Relaxed crystal structures

Cs2LiPO4 (F-43m), relaxed in r2SCAN:
{"group": "F-43m", "cell": {"a": 8.085}, "sites": [["Cs", "4a", 0, 0, 0], ["Cs", "4c", 0.25, 0.25, 0.25], ["Li", "4b", 0.5, 0.5, 0.5], ["P", "4d", 0.75, 0.75, 0.75], ["O", "16e", 0.6394, 0.6394, 0.6394]]}

Cs3PO4 (P213), relaxed in r2SCAN:
{"group": "P2_13", "cell": {"a": 8.891}, "sites": [["Cs", "4a", 0.2704, 0.2704, 0.2704], ["Cs", "4a", 0.7575, 0.7575, 0.7575], ["Cs", "4a", 0.5177, 0.5177, 0.5177], ["P", "4a", 0.9817, 0.9817, 0.9817], ["O", "4a", 0.082, 0.082, 0.082], ["O", "12b", 0.8126, 0.023, 1.0029]]}

Rb2NaPO4 (P213), relaxed in r2SCAN:
{"group": "P2_13", "cell": {"a": 8.136}, "sites": [["Na", "4a", 0.2504, 0.2504, 0.2504], ["Rb", "4a", 0.7576, 0.7576, 0.7576], ["Rb", "4a", 0.5281, 0.5281, 0.5281], ["P", "4a", 0.9836, 0.9836, 0.9836], ["O", "4a", 0.0928, 0.0928, 0.0928], ["O", "12b", 0.8151, 0.0682, 0.9531]]}

CsKNaPO4 (P213), relaxed in r2SCAN:
{"group": "P2_13", "cell": {"a": 8.176}, "sites": [["Na", "4a", 0.2545, 0.2545, 0.2545], ["K", "4a", 0.7724, 0.7724, 0.7724], ["Cs", "4a", 0.542, 0.542, 0.542], ["P", "4a", 0.9896, 0.9896, 0.9896], ["O", "4a", 0.098, 0.098, 0.098], ["O", "12b", 0.8211, 0.073, 0.9606]]}

CsRbNaPO4 (P213), relaxed in r2SCAN:
{"group": "P2_13", "cell": {"a": 8.292}, "sites": [["Na", "4a", 0.2495, 0.2495, 0.2495], ["Rb", "4a", 0.7649, 0.7649, 0.7649], ["Cs", "4a", 0.5303, 0.5303, 0.5303], ["P", "4a", 0.9891, 0.9891, 0.9891], ["O", "4a", 0.0962, 0.0962, 0.0962], ["O", "12b", 0.8295, 0.0784, 0.9479]]}

Li3PO4 (P-43m), relaxed in r2SCAN:
{"group": "P-43m", "cell": {"a": 4.237}, "sites": [["Li", "3c", 0, 0.5, 0.5], ["P", "1a", 0, 0, 0], ["O", "4e", 0.2111, 0.2111, 0.2111]]}

Ag3PO4 (P-43m), relaxed in r2SCAN:
{"group": "P-43m", "cell": {"a": 4.853}, "sites": [["Ag", "3c", 0, 0.5, 0.5], ["P", "1a", 0, 0, 0], ["O", "4e", 0.1838, 0.1838, 0.1838]]}
